Relaxed point defects in Nb3Al3C (Fd-3m)

Each is one defect in a periodic cell, named by the atoms that it adds and removes. Nearby atoms may have rearranged, and its site needn't be the most stable one. Unless it was free, the lattice is the bulk crystal's, which may come from another functional.

One interstitial He atom (Al12C4HeNb12), relaxed in r2SCAN with the lattice free:
29
Lattice="0.0161 -5.9181 -5.9049 -5.902 -5.9019 0 -5.9178 0.0159 -5.9046" pbc="T T T"
Nb -7.374 -7.37 -9.643
Al -9.296 -9.291 -9.305
Al -5.453 -5.449 -9.306
Al -8.845 -11.801 -8.863
Nb -7.379 -9.616 -7.381
Nb -9.621 -7.374 -7.381
Nb -5.128 -7.366 -7.382
Nb -7.37 -5.124 -7.382
Nb -4.423 -4.419 -6.759
Al -2.5 -6.343 -6.355
Al -6.348 -2.496 -6.355
C -5.876 -5.871 -5.872
C -2.972 -2.967 -5.872
Al -5.452 -9.292 -5.469
Al -9.297 -5.448 -5.469
Nb -7.375 -7.37 -5.116
Nb -4.4 -6.801 -4.443
Nb -6.805 -4.396 -4.442
Nb -2.041 -4.443 -4.444
Nb -4.448 -2.036 -4.443
He -4.42 -4.414 -4.068
Al -5.888 -8.857 -2.958
C -2.934 -5.909 -2.971
C -5.914 -2.929 -2.97
Al -6.347 -6.343 -2.518
Al -2.499 -2.495 -2.518
Nb -4.424 -4.419 -2.133
Al -5.895 -5.89 -0.005
Al -2.952 -2.948 -0.005
